Relaxed surfaces of Zr6C5O (C2/m)

Miller indices refer to the conventional cell with roughly a = 5.8 Å, b = 10.0 Å, c = 5.8 Å, beta = 109.6°. A slab's termination, or an adsorbate's site, needn't be the most stable one. Unless it was free, the lattice is the bulk crystal's, which may come from another functional.

A (131) slab with F added as an adsorbate (20 C, 1 F, 4 O and 24 Zr atoms), relaxed in RPBE with the first 24 atoms held:
49
Lattice="7.461 0 0 2.9897 8.9626 0 0 0 22.167" pbc="T T F"
C 3.003 1.488 6.306
C 5.961 2.983 6.296
C 8.939 4.497 6.312
O 4.486 5.974 6.302
C 7.486 7.47 6.3
C 10.443 8.961 6.301
Zr 5.234 0.749 6.408
Zr 8.2 2.238 6.393
Zr 3.722 3.68 6.406
Zr 6.757 5.213 6.397
Zr 9.668 6.744 6.41
Zr 5.259 8.263 6.407
O 5.233 0.744 8.58
C 8.205 2.235 8.637
C 3.731 3.723 8.62
Zr 1.503 4.482 8.637
C 6.721 5.227 8.626
C 9.702 6.733 8.623
C 5.239 8.223 8.621
Zr 2.931 1.517 8.687
Zr 6.002 3.044 8.669
Zr 4.473 5.972 8.699
Zr 7.443 7.409 8.681
Zr 3.044 8.945 8.668
C 7.46 0.001 11.038
Zr 5.217 0.751 11.033
C 2.981 1.507 11.049
Zr 8.192 2.227 11.013
C 5.972 2.995 11.027
Zr 3.748 3.726 10.993
O 8.949 4.484 10.953
Zr 6.705 5.229 11.017
C 4.475 5.966 11.046
Zr 2.255 6.741 11.001
C 7.471 7.455 11.04
Zr 5.233 8.217 10.966
Zr 7.424 0.015 13.27
C 5.238 0.732 13.336
Zr 2.99 1.548 13.264
Zr 5.962 2.993 13.282
Zr 4.462 5.925 13.264
Zr 7.503 7.447 13.26
C 0.748 2.235 13.367
C 3.723 3.737 13.364
C 6.711 5.236 13.361
C 9.68 6.734 13.362
O 5.223 8.22 13.358
Zr 8.942 4.48 13.778
F 8.948 4.483 15.721

A (131) slab with F added as an adsorbate (20 C, 1 F, 4 O and 24 Zr atoms), relaxed in RPBE with the first 24 atoms held:
49
Lattice="7.461 0 0 2.9897 8.9626 0 0 0 22.167" pbc="T T F"
C 3.003 1.488 6.306
C 5.961 2.983 6.296
C 8.939 4.497 6.312
O 4.486 5.974 6.302
C 7.486 7.47 6.3
C 10.443 8.961 6.301
Zr 5.234 0.749 6.408
Zr 8.2 2.238 6.393
Zr 3.722 3.68 6.406
Zr 6.757 5.213 6.397
Zr 9.668 6.744 6.41
Zr 5.259 8.263 6.407
O 5.233 0.744 8.58
C 8.205 2.235 8.637
C 3.731 3.723 8.62
Zr 1.503 4.482 8.637
C 6.721 5.227 8.626
C 9.702 6.733 8.623
C 5.239 8.223 8.621
Zr 2.931 1.517 8.687
Zr 6.002 3.044 8.669
Zr 4.473 5.972 8.699
Zr 7.443 7.409 8.681
Zr 3.044 8.945 8.668
C 0.004 -0.001 11.027
Zr 8.169 2.155 11.016
C 5.969 2.987 11.03
Zr 3.778 3.71 10.979
Zr 6.668 5.244 10.994
C 4.474 5.972 11.047
Zr 2.279 6.814 11.004
C 7.469 7.466 11.04
Zr 5.227 8.225 10.982
Zr 5.23 0.745 11.063
C 2.986 1.499 11.053
O 8.95 4.482 11.072
Zr 2.996 1.551 13.273
C 8.218 2.28 13.34
Zr 5.972 3.004 13.284
Zr 8.945 4.482 13.252
Zr 4.45 5.928 13.262
C 9.663 6.695 13.332
Zr 7.484 7.441 13.259
O 5.265 8.199 13.312
C 5.225 0.74 13.36
C 3.717 3.743 13.359
C 6.72 5.231 13.35
Zr 7.407 0.019 13.557
F 3.328 8.835 15.495

A (131) slab (20 C, 4 O and 24 Zr atoms), relaxed in RPBE with the first 24 atoms held:
48
Lattice="7.461 0 0 2.9897 8.9626 0 0 0 22.167" pbc="T T F"
C 3.003 1.488 6.306
C 5.961 2.983 6.296
C 8.939 4.497 6.312
O 4.486 5.974 6.302
C 7.486 7.47 6.3
C 10.443 8.961 6.301
Zr 5.234 0.749 6.408
Zr 8.2 2.238 6.393
Zr 3.722 3.68 6.406
Zr 6.757 5.213 6.397
Zr 9.668 6.744 6.41
Zr 5.259 8.263 6.407
O 5.233 0.744 8.58
C 8.205 2.235 8.637
C 3.731 3.723 8.62
Zr 1.503 4.482 8.637
C 6.721 5.227 8.626
C 9.702 6.733 8.623
C 5.239 8.223 8.621
Zr 2.931 1.517 8.687
Zr 6.002 3.044 8.669
Zr 4.473 5.972 8.699
Zr 7.443 7.409 8.681
Zr 3.044 8.945 8.668
C 0 0 11.039
Zr 5.216 0.748 11.034
C 2.987 1.502 11.048
Zr 8.18 2.184 10.997
C 5.975 2.992 11.03
Zr 3.787 3.71 10.98
Zr 6.667 5.245 10.999
C 4.472 5.968 11.046
Zr 2.27 6.783 10.985
C 7.47 7.458 11.042
Zr 5.239 8.219 10.966
O 8.95 4.482 11.086
Zr 7.426 0.014 13.269
Zr 2.997 1.548 13.263
Zr 5.98 2.991 13.277
Zr 8.949 4.477 13.26
Zr 4.452 5.925 13.26
Zr 7.504 7.445 13.258
C 5.245 0.73 13.353
C 0.76 2.245 13.369
C 3.718 3.741 13.366
C 6.728 5.23 13.362
C 9.683 6.72 13.364
O 5.222 8.216 13.369

A (10-1) slab with F added as an adsorbate (20 C, 1 F, 4 O and 24 Zr atoms), relaxed in RPBE with the first 24 atoms held:
49
Lattice="6.6695 0 0 0 10.0141 0 0 0 22.2063" pbc="T T F"
C 1.674 1.695 6.316
C 4.986 1.67 6.315
C 1.66 5.007 6.337
O 5.01 5.007 6.319
C 1.674 8.319 6.316
C 4.986 8.344 6.315
Zr 0.003 0 6.421
Zr 3.334 0 6.416
Zr 0.027 3.305 6.417
Zr 3.308 3.296 6.427
Zr 0.027 6.709 6.417
Zr 3.308 6.718 6.427
O 3.33 0 8.59
C 0 3.331 8.644
C 3.335 3.325 8.643
Zr 1.663 5.007 8.647
C 0 6.683 8.644
C 3.335 6.689 8.643
C 0.003 0 8.652
Zr 1.63 1.704 8.707
Zr 5.04 1.703 8.689
Zr 5.004 5.007 8.723
Zr 1.63 8.31 8.707
Zr 5.04 8.311 8.689
Zr 6.667 0 10.986
Zr 3.344 3.337 11.013
Zr 6.658 3.339 11.036
O 1.668 5.008 10.98
Zr 3.343 6.678 11.014
Zr 6.658 6.676 11.037
Zr 3.333 0.001 11.066
C 1.664 1.685 11.061
C 5 1.684 11.057
C 4.998 5.008 11.057
C 1.664 8.331 11.061
C 5 8.331 11.058
Zr 1.688 1.711 13.279
Zr 4.969 1.719 13.292
Zr 4.994 5.008 13.291
Zr 1.688 8.305 13.28
Zr 4.969 8.296 13.292
C 3.337 0.001 13.354
O 6.665 0.001 13.378
C 0.001 3.33 13.384
C 3.328 3.307 13.388
C 0.001 6.685 13.384
C 3.328 6.709 13.387
Zr 1.662 5.008 13.809
F 1.676 5.007 15.749

A (10-1) slab with F added as an adsorbate (20 C, 1 F, 4 O and 24 Zr atoms), relaxed in RPBE with the first 24 atoms held:
49
Lattice="6.6695 0 0 0 10.0141 0 0 0 22.2063" pbc="T T F"
C 1.674 1.695 6.316
C 4.986 1.67 6.315
C 1.66 5.007 6.337
O 5.01 5.007 6.319
C 1.674 8.319 6.316
C 4.986 8.344 6.315
Zr 0.003 0 6.421
Zr 3.334 0 6.416
Zr 0.027 3.305 6.417
Zr 3.308 3.296 6.427
Zr 0.027 6.709 6.417
Zr 3.308 6.718 6.427
O 3.33 0 8.59
C 0 3.331 8.644
C 3.335 3.325 8.643
Zr 1.663 5.007 8.647
C 0 6.683 8.644
C 3.335 6.689 8.643
C 0.003 0 8.652
Zr 1.63 1.704 8.707
Zr 5.04 1.703 8.689
Zr 5.004 5.007 8.723
Zr 1.63 8.31 8.707
Zr 5.04 8.311 8.689
Zr 6.66 0.007 10.999
C 5.002 1.673 11.047
Zr 3.38 3.288 11.014
Zr 6.61 3.283 11.042
Zr 3.37 6.712 11.001
Zr 6.632 6.708 11.017
Zr 3.355 0.022 11.093
C 1.665 1.682 11.07
O 1.673 5.017 11.109
C 4.996 5.004 11.053
C 1.667 8.334 11.053
C 5.004 8.341 11.069
Zr 1.677 1.711 13.294
Zr 1.663 5.004 13.291
Zr 4.994 5.02 13.288
Zr 1.691 8.314 13.277
Zr 4.98 8.313 13.299
O 0.026 9.982 13.337
C 3.314 10.004 13.343
C 3.308 3.325 13.404
C 0.029 3.369 13.355
C 0.008 6.682 13.381
C 3.332 6.706 13.38
Zr 4.953 1.712 13.583
F 5.257 1.424 15.52

A (10-1) slab (20 C, 4 O and 24 Zr atoms), relaxed in RPBE with the first 24 atoms held:
48
Lattice="6.6695 0 0 0 10.0141 0 0 0 22.2063" pbc="T T F"
C 1.674 1.695 6.316
C 4.986 1.67 6.315
C 1.66 5.007 6.337
O 5.01 5.007 6.319
C 1.674 8.319 6.316
C 4.986 8.344 6.315
Zr 0.003 0 6.421
Zr 3.334 0 6.416
Zr 0.027 3.305 6.417
Zr 3.308 3.296 6.427
Zr 0.027 6.709 6.417
Zr 3.308 6.718 6.427
O 3.33 0 8.59
C 0 3.331 8.644
C 3.335 3.325 8.643
Zr 1.663 5.007 8.647
C 0 6.683 8.644
C 3.335 6.689 8.643
C 0.003 0 8.652
Zr 1.63 1.704 8.707
Zr 5.04 1.703 8.689
Zr 5.004 5.007 8.723
Zr 1.63 8.31 8.707
Zr 5.04 8.311 8.689
Zr 6.667 0 10.985
Zr 3.371 3.305 11.002
Zr 6.632 3.307 11.02
Zr 3.37 6.71 11.002
Zr 6.632 6.708 11.02
Zr 3.337 0.001 11.058
C 1.666 1.681 11.063
C 5.001 1.676 11.062
O 1.671 5.008 11.118
C 4.998 5.008 11.053
C 1.666 8.334 11.063
C 5.001 8.339 11.062
Zr 1.694 1.711 13.277
Zr 4.974 1.703 13.288
Zr 1.668 5.008 13.292
Zr 4.998 5.008 13.286
Zr 1.694 8.305 13.278
Zr 4.974 8.313 13.288
C 3.341 0.001 13.37
O 6.66 0.001 13.384
C 0.015 3.337 13.387
C 3.327 3.314 13.387
C 0.015 6.678 13.387
C 3.327 6.702 13.387
